Relaxed crystal structures

SrZr(BO3)2 (R-3), relaxed in r2SCAN+rVV10:
{"group": "R-3", "cell": {"a": 5.043, "c": 16.5}, "sites": [["Sr", "3a", 0, 0, 0], ["Zr", "3b", 0, 0, 0.5], ["B", "6c", 0, 0, 0.2406], ["O", "18f", 0.0374, 0.4264, 0.9084]]}

SrZnB2O5 (C2), relaxed in r2SCAN+rVV10:
{"group": "C2", "cell": {"a": 6.213, "b": 9.026, "c": 3.754, "beta": 97.92}, "sites": [["Sr", "2a", 0, 0, 0], ["Zn", "2b", 0, 0.4138, 0.5], ["B", "4c", 0.1788, 0.704, 0.3689], ["O", "2b", 0, 0.772, 0.5], ["O", "4c", 0.1985, 0.2909, 0.8186], ["O", "4c", 0.2255, 0.5581, 0.4255]]}

Sr2CaUO6 (P21/c), relaxed in r2SCAN+rVV10:
{"group": "P2_1/c", "cell": {"a": 5.91, "b": 6.066, "c": 10.256, "beta": 124.91}, "sites": [["Sr", "4e", 0.2345, 0.0486, 0.7477], ["Ca", "2a", 0, 0, 0], ["U", "2d", 0.5, 0, 0.5], ["O", "4e", 0.1668, 0.189, 0.4507], ["O", "4e", 0.2522, 0.7193, 0.4394], ["O", "4e", 0.3686, 0.042, 0.2649]]}

Sr5Ga6O14 (P21/c), relaxed in r2SCAN+rVV10:
{"group": "P2_1/c", "cell": {"a": 8.117, "b": 8.166, "c": 10.842, "beta": 91.96}, "sites": [["Sr", "2a", 0, 0, 0], ["Sr", "4e", 0.1591, 0.0906, 0.4692], ["Sr", "4e", 0.4069, 0.7465, 0.0033], ["Ga", "4e", 0.1035, 0.7284, 0.7401], ["Ga", "4e", 0.2705, 0.0855, 0.7526], ["Ga", "4e", 0.3869, 0.0602, 0.2113], ["O", "4e", 0.1021, 0.1822, 0.8372], ["O", "4e", 0.104, 0.7203, 0.9069], ["O", "4e", 0.1648, 0.5784, 0.1615], ["O", "4e", 0.2269, 0.5807, 0.6515], ["O", "4e", 0.338, 0.2376, 0.6373], ["O", "4e", 0.4148, 0.0572, 0.3768], ["O", "4e", 0.4236, 0.0109, 0.8672]]}

Sr2Ga2GeO7 (P-421m), relaxed in r2SCAN+rVV10:
{"group": "P-42_1m", "cell": {"a": 7.973, "c": 5.408}, "sites": [["Sr", "4e", 0.3417, 0.1583, 0.5104], ["Ge", "2a", 0, 0, 0], ["Ga", "4e", 0.1418, 0.3582, 0.979], ["O", "2c", 0.5, 0, 0.1827], ["O", "4e", 0.143, 0.357, 0.3074], ["O", "8f", 0.0874, 0.1572, 0.8126]]}
